Relaxed point defects in ZnCdSeS (Pca21)

Each is one defect in a periodic cell, named by the atoms that it adds and removes. Nearby atoms may have rearranged, and its site needn't be the most stable one. Unless it was free, the lattice is the bulk crystal's, which may come from another functional.

Zn in place of one Se atom (Cd12S12Se11Zn13, charge -2), relaxed in r2SCAN+rVV10:
48
Lattice="-7.0255 0 6.6391 0 -8.1048 6.6391 7.0255 8.1048 6.6391" pbc="T T T"
Zn 0.429 0.969 2.029
Zn 0.281 -0.985 3.502
Se -4.21 0.906 5.569
S -0.476 -5.073 5.685
Se -0.682 -0.897 5.807
Se 2.809 0.956 5.941
S 2.997 5.207 5.907
S -0.617 2.989 6.129
Zn -3.011 -0.968 6.613
Cd 0.592 -3.015 6.736
Zn 0.489 1.041 6.74
Cd 4.146 3.084 6.677
Se 4.146 -0.941 9.025
Se 4.538 7.25 9.025
S -6.431 -3.069 9.131
Se -2.966 -0.786 9.059
S -2.831 -5.152 9.216
Se 0.635 0.985 9.17
S 3.972 2.982 9.209
S 0.562 5.095 9.24
S 0.405 -2.872 9.252
S -3.306 2.788 9.345
Zn -3.896 -7.105 9.777
Cd 6.43 2.95 9.825
Cd -3.995 -3.062 9.925
Zn -0.675 -0.953 9.869
Zn 2.961 1.024 9.927
Cd -0.841 3.04 9.943
Cd 3.05 5.27 9.948
Cd 2.822 -3.04 9.982
Cd -0.211 -5.257 10.201
Zn -4.811 0.692 10.253
Se -0.709 -0.909 12.353
Se 2.877 0.952 12.372
S -4.024 -2.985 12.511
S -0.487 3.012 12.503
S 3.068 5.155 12.493
Zn -6.549 -7.113 13.032
Zn -2.994 -1.048 13.228
Zn 0.551 1.036 13.159
Cd 0.59 -2.99 13.344
Zn 4.126 -0.981 13.26
Cd 4.241 3.032 13.347
Cd 0.652 5.203 13.251
Cd -3.062 -5.169 13.461
Se 0.759 0.857 15.59
Zn -0.544 -1.058 16.389
Se -0.725 -0.971 18.785

Se in place of one Zn atom (Cd24S24Se25Zn23, charge +2), relaxed in r2SCAN+rVV10:
96
Lattice="-7.0255 -8.1048 -6.6391 -7.0255 8.1048 -6.6391 14.0509 0 -6.6391" pbc="T T T"
Se 0.684 0.917 -17.396
Zn -0.618 -1.089 -16.617
Zn -4.087 1.012 -16.637
Zn 3.066 1.01 -16.616
Cd 2.884 -2.991 -16.527
Se -7.694 -0.899 -14.219
Se -0.672 -0.916 -14.203
Se -4.177 0.919 -14.207
Se 2.834 0.915 -14.204
S -3.994 -2.961 -13.998
S 3.035 -2.955 -14.005
S -0.474 2.966 -13.976
S 3.037 5.132 -14
Zn -9.917 -1.098 -13.296
Zn -2.964 -1.01 -13.332
Zn 4.068 -1.007 -13.314
Zn -6.446 1.013 -13.331
Zn 0.551 1.005 -13.308
Cd 4.004 -5.119 -13.176
Cd -6.395 -2.983 -13.222
Cd 0.62 -2.99 -13.208
Cd -2.894 2.985 -13.198
Cd 4.127 2.983 -13.19
Cd 0.62 5.131 -13.199
Se 0.678 -7.193 -10.897
Se -9.851 -0.929 -10.88
Se -2.827 -0.906 -10.893
Se 4.188 -0.915 -10.884
Se -6.34 0.909 -10.893
Se 0.679 0.912 -10.88
Se 7.695 0.91 -10.893
Se 4.175 7.193 -10.881
S -3.013 -5.133 -10.679
S 3.99 -5.141 -10.673
S -6.523 -2.961 -10.678
S 0.491 -2.965 -10.685
S 7.517 -2.966 -10.678
S -10.045 2.976 -10.677
S -3.018 2.962 -10.672
S 3.999 2.965 -10.672
S 0.491 5.136 -10.676
S 7.507 5.13 -10.679
Zn -7.556 -1.008 -10.018
Zn -0.552 -1.016 -10.014
Zn 6.461 -1.007 -10.006
Zn -4.059 1.011 -10.012
Zn 2.957 1.01 -10.004
Zn 9.965 1.012 -10.029
Zn -0.543 7.089 -10.03
Cd -0.597 -5.118 -9.913
Cd -4.108 -2.974 -9.923
Cd 2.885 -2.969 -9.886
Cd 9.919 -2.982 -9.884
Cd -7.622 2.974 -9.907
Cd -0.613 2.986 -9.891
Cd 6.396 2.967 -9.885
Cd -4.12 5.104 -9.918
Cd 2.887 5.102 -9.882
Cd 6.34 -5.022 -9.828
Se -4.064 -7.187 -7.6
Se -7.715 -0.905 -7.58
Se -0.672 -0.92 -7.567
Se 6.358 -0.916 -7.568
Se -4.196 0.911 -7.571
Se 2.851 0.917 -7.56
Se 9.858 0.907 -7.584
S -7.546 -5.078 -7.391
S -0.458 -5.144 -7.377
S -3.999 -2.966 -7.381
S 3.043 -2.975 -7.362
S -7.533 2.951 -7.377
S -0.486 2.977 -7.352
S 6.548 2.974 -7.363
S -3.997 5.136 -7.376
Se -6.471 -7.072 -6.695
Zn -2.953 -1.003 -6.717
Zn 4.072 -1.017 -6.708
Zn 11.008 -1.009 -6.65
Zn -6.466 1.014 -6.692
Zn 0.562 1.014 -6.733
Zn 7.566 1.016 -6.695
Cd 0.641 -2.983 -6.593
Cd -2.893 2.972 -6.59
Cd 4.141 2.994 -6.583
Cd -2.805 -5.01 -6.532
Cd -6.354 -2.868 -6.539
Cd -6.356 5.008 -6.539
Se -2.852 -0.916 -4.261
Se 4.194 -0.923 -4.252
Se 0.676 0.908 -4.26
S 0.495 -2.976 -4.051
S -3.047 2.969 -4.047
Zn -0.559 -1.026 -3.491
Zn 2.971 1.016 -3.489
Cd -0.629 3 -3.393
Se -0.722 -1.026 -0.978

One Zn vacancy (Cd24S24Se24Zn23, charge -2), relaxed in r2SCAN+rVV10:
95
Lattice="-7.0255 -8.1048 -6.6391 -7.0255 8.1048 -6.6391 14.0509 0 -6.6391" pbc="T T T"
Se 0.681 0.913 -17.687
Zn -0.483 -0.923 -16.692
Zn -4.047 1.021 -16.688
Zn 2.846 1.007 -16.683
Cd 2.901 -2.975 -16.561
Se -7.699 -0.915 -14.209
Se -0.68 -0.91 -14.212
Se -4.191 0.918 -14.222
Se 2.842 0.927 -14.204
S -4.01 -2.967 -14.01
S 3.021 -2.967 -14.012
S -0.497 2.97 -14.016
S 3.012 5.144 -14.018
Zn 4.066 -1.012 -13.357
Zn -10.035 -0.912 -13.386
Zn 0.556 1.018 -13.35
Cd 4.241 -5.104 -13.253
Zn -2.959 -1.013 -13.34
Zn -6.48 1.023 -13.341
Cd -6.422 -2.986 -13.201
Cd 0.62 -2.978 -13.226
Cd -2.9 2.995 -13.23
Cd 4.143 3.005 -13.238
Cd 0.611 5.12 -13.234
Se 0.67 -7.182 -10.888
Se -9.867 -0.898 -10.905
Se -2.858 -0.915 -10.886
Se 4.18 -0.905 -10.896
Se -6.364 0.923 -10.888
Se 0.661 0.915 -10.891
Se 7.697 0.92 -10.886
Se 4.21 7.197 -10.913
S -3.04 -5.135 -10.684
S 4.018 -5.127 -10.693
S -6.554 -2.976 -10.677
S 0.483 -2.965 -10.684
S 7.505 -2.968 -10.685
S -10.061 2.95 -10.685
S -3.038 2.979 -10.689
S 3.998 2.976 -10.69
S 0.487 5.141 -10.689
S 7.514 5.153 -10.695
Zn -7.605 -1.02 -10.017
Zn -0.571 -1.016 -10.015
Zn 6.474 -1.025 -10.027
Zn -4.084 1.024 -10.014
Zn 2.95 1.025 -10.023
Zn 9.987 1.021 -9.999
Zn -0.57 7.093 -10.015
Cd 6.475 -5.207 -9.949
Cd -0.638 -5.117 -9.883
Cd -4.156 -2.992 -9.865
Cd 2.906 -2.996 -9.912
Cd 9.921 -2.99 -9.927
Cd -7.667 3.002 -9.889
Cd -0.628 2.991 -9.899
Cd 6.418 3.015 -9.917
Cd -4.147 5.138 -9.866
Cd 2.911 5.152 -9.916
Cd -7.631 -5.137 -9.763
Se -7.692 -0.893 -7.567
Se -0.683 -0.905 -7.571
Se 6.348 -0.898 -7.574
Se -4.18 0.928 -7.566
Se 2.826 0.916 -7.575
Se 9.87 0.931 -7.558
Se -4.35 -7.2 -7.534
S -0.517 -5.132 -7.352
S 3.006 -2.955 -7.369
S -7.491 3.002 -7.354
S -0.497 2.967 -7.369
S 6.528 2.974 -7.373
S -7.44 -5.213 -7.304
S -4.01 -2.97 -7.345
S -4.004 5.156 -7.344
Zn 11.185 -1.022 -6.766
Zn -2.973 -1.023 -6.69
Zn 4.065 -1.009 -6.692
Zn -6.473 1.034 -6.699
Zn 0.541 1.017 -6.658
Zn 7.599 1.03 -6.704
Cd -2.98 -5.216 -6.611
Cd -6.468 -3.049 -6.61
Cd 0.592 -2.983 -6.565
Cd -2.904 3.016 -6.553
Cd 4.121 2.984 -6.573
Cd -6.463 5.253 -6.619
Se -2.843 -0.902 -4.255
Se 4.175 -0.904 -4.252
Se 0.667 0.915 -4.244
S 0.478 -2.955 -4.039
S -3.004 2.967 -4.03
Zn -0.574 -1.01 -3.273
Zn 2.949 1.018 -3.266
Se -0.628 -0.761 -0.899

One Cd vacancy (Cd23S24Se24Zn24, charge -2), relaxed in r2SCAN+rVV10:
95
Lattice="-7.0255 -8.1048 -6.6391 -7.0255 8.1048 -6.6391 14.0509 0 -6.6391" pbc="T T T"
Se 0.665 0.913 -17.529
Zn -0.538 -1.011 -16.658
Zn -4.062 1.019 -16.658
Zn 2.949 1.012 -16.658
Cd 2.922 -3.002 -16.518
Se -7.694 -0.926 -14.21
Se -0.671 -0.927 -14.2
Se -4.195 0.906 -14.202
Se 2.861 0.883 -14.204
S -4.002 -2.971 -14.016
S 3.048 -2.981 -13.985
S -0.483 2.953 -14.023
S 3.03 5.135 -14.041
Zn 4.208 -1.034 -13.39
Zn -9.982 -1.002 -13.312
Zn -2.958 -1.021 -13.32
Zn -6.486 1.009 -13.31
Zn 0.576 1.011 -13.345
Cd 4.289 -5.104 -13.236
Cd -6.406 -2.992 -13.187
Cd 0.649 -2.995 -13.209
Cd -2.886 2.983 -13.228
Cd 4.135 2.981 -13.243
Cd 0.627 5.109 -13.25
Se 0.667 -7.189 -10.882
S 7.501 -2.972 -10.865
Se -2.863 -0.956 -10.873
Se -9.848 -0.918 -10.87
Se 4.203 -0.914 -10.899
Se -6.352 0.891 -10.869
Se 0.672 0.904 -10.889
Se 7.703 0.895 -10.888
Se 4.189 7.183 -10.895
S 4.014 -5.152 -10.685
S -3.05 -5.125 -10.66
S -6.546 -2.969 -10.687
S 0.485 -2.976 -10.669
S -10.054 2.965 -10.675
S -3.029 2.951 -10.687
S 4.003 2.953 -10.692
S 0.486 5.133 -10.7
S 7.525 5.128 -10.669
Zn 6.52 -1.113 -10.051
Cd 6.466 -5.024 -9.955
Cd 9.802 -2.992 -9.975
Zn -0.576 -1.023 -10.006
Zn -4.069 0.99 -9.985
Zn 2.971 0.984 -10.017
Zn 9.985 1 -10.004
Zn -0.561 7.083 -10.019
Cd -0.642 -5.12 -9.872
Cd 2.92 -2.992 -9.925
Zn -7.577 -1.028 -9.877
Cd -7.657 2.966 -9.883
Cd -0.619 2.981 -9.901
Cd 6.422 2.958 -9.906
Cd -4.136 5.106 -9.884
Cd 2.898 5.109 -9.912
Cd -7.616 -5.1 -9.743
Cd -4.184 -2.993 -9.734
Se -0.687 -0.917 -7.557
Se 6.36 -0.912 -7.575
Se 2.84 0.914 -7.56
Se -4.179 -7.19 -7.545
Se -7.568 -1.132 -7.482
Se -4.174 0.916 -7.549
Se 9.891 0.945 -7.547
S 3.019 -2.972 -7.372
S -0.483 2.962 -7.369
S 6.534 2.966 -7.36
S -0.521 -5.15 -7.339
S -7.384 -5.012 -7.277
S -4.183 -2.951 -7.264
S -7.493 2.926 -7.347
S -3.987 5.133 -7.349
Zn -6.512 -7.022 -6.726
Zn -3.012 -1.104 -6.713
Zn 4.079 -1.023 -6.702
Zn 11.094 -1.018 -6.719
Zn -6.514 0.885 -6.732
Zn 0.548 1.005 -6.674
Zn 7.599 1.013 -6.699
Cd -2.981 -5.007 -6.592
Cd 0.601 -2.998 -6.577
Cd 4.128 2.991 -6.551
Cd -6.405 5.093 -6.57
Cd -2.889 2.968 -6.544
Se -2.841 -0.927 -4.245
Se 4.176 -0.92 -4.248
Se 0.659 0.926 -4.229
S 0.484 -2.975 -4.035
S -2.986 2.95 -4.015
Zn -0.575 -1.014 -3.367
Zn 2.943 1.012 -3.347
Se -0.656 -0.93 -0.916
